Relaxed point defects in Pt3Rh3Bi4Sn2 (P-3m1)

Each is one defect in a periodic cell, named by the atoms that it adds and removes. Nearby atoms may have rearranged, and its site needn't be the most stable one. Unless it was free, the lattice is the bulk crystal's, which may come from another functional.

One Pt vacancy (Bi28Pt20Rh21Sn14), relaxed in r2SCAN+rVV10:
83
Lattice="8.2964 -7.1849 0 2.0741 10.7773 0 10.3704 17.9621 16.7615" pbc="T T T"
Pt 6.221 -3.566 0
Pt 4.173 -0.008 0.001
Pt 8.276 -0.013 0.002
Pt 2.099 3.609 0.007
Pt 6.202 3.608 0.007
Pt 4.144 7.156 0.009
Pt 10.369 3.592 0.093
Sn 2.041 1.182 1.336
Sn 10.373 1.237 1.337
Sn 8.331 4.772 1.338
Sn 8.304 -2.385 1.389
Sn 6.207 1.201 1.387
Sn 4.147 4.791 1.434
Sn 6.227 8.367 1.379
Pt 8.33 0.059 2.719
Pt 2.045 3.544 2.735
Pt 6.277 3.601 2.73
Pt 8.321 7.119 2.72
Pt 4.112 7.235 2.732
Pt 6.145 10.774 2.721
Bi 8.286 9.579 4.132
Bi 10.35 -1.204 4.215
Bi 8.376 2.443 4.179
Bi 10.363 5.879 4.172
Bi 6.216 5.997 4.219
Bi 4.05 9.625 4.18
Bi 6.224 13.164 4.208
Rh 6.234 3.553 5.549
Rh 8.351 7.201 5.536
Rh 12.4 7.174 5.547
Rh 6.2 10.723 5.542
Rh 10.307 10.81 5.542
Rh 10.362 3.59 5.6
Rh 4.158 7.214 5.55
Bi 8.286 4.8 6.984
Bi 12.457 4.791 6.986
Bi 6.224 8.378 6.966
Bi 10.369 8.381 6.972
Bi 8.29 11.972 6.973
Bi 12.435 11.958 6.982
Bi 6.222 15.562 6.955
Rh 8.283 7.188 8.381
Rh 12.463 7.204 8.379
Rh 6.229 10.785 8.377
Rh 10.368 10.766 8.382
Rh 14.529 10.754 8.378
Rh 8.279 14.37 8.381
Rh 12.446 14.37 8.407
Bi 14.519 5.99 9.792
Bi 8.296 9.581 9.793
Bi 12.449 9.584 9.79
Bi 10.371 13.171 9.766
Bi 14.524 13.17 9.762
Bi 8.297 16.766 9.792
Bi 12.448 16.771 9.765
Rh 10.387 10.791 11.213
Rh 14.522 10.798 11.213
Rh 8.319 14.37 11.208
Rh 12.454 14.364 11.212
Rh 16.586 14.37 11.211
Rh 10.386 17.956 11.211
Rh 14.515 17.955 11.211
Bi 14.522 8.384 12.543
Bi 12.453 11.98 12.573
Bi 16.602 11.97 12.567
Bi 10.389 15.569 12.568
Bi 14.522 15.564 12.561
Bi 12.445 19.168 12.563
Bi 10.379 22.756 12.555
Pt 14.522 10.76 14.047
Pt 16.61 14.368 14.04
Pt 10.373 17.965 14.049
Pt 14.513 17.961 14.036
Pt 18.668 17.979 14.036
Pt 12.44 21.56 14.047
Pt 12.459 14.376 14.051
Sn 14.534 13.168 15.405
Sn 12.433 16.769 15.425
Sn 16.593 16.769 15.369
Sn 10.377 20.348 15.423
Sn 14.51 20.347 15.408
Sn 18.673 20.367 15.42
Sn 12.438 23.963 15.403
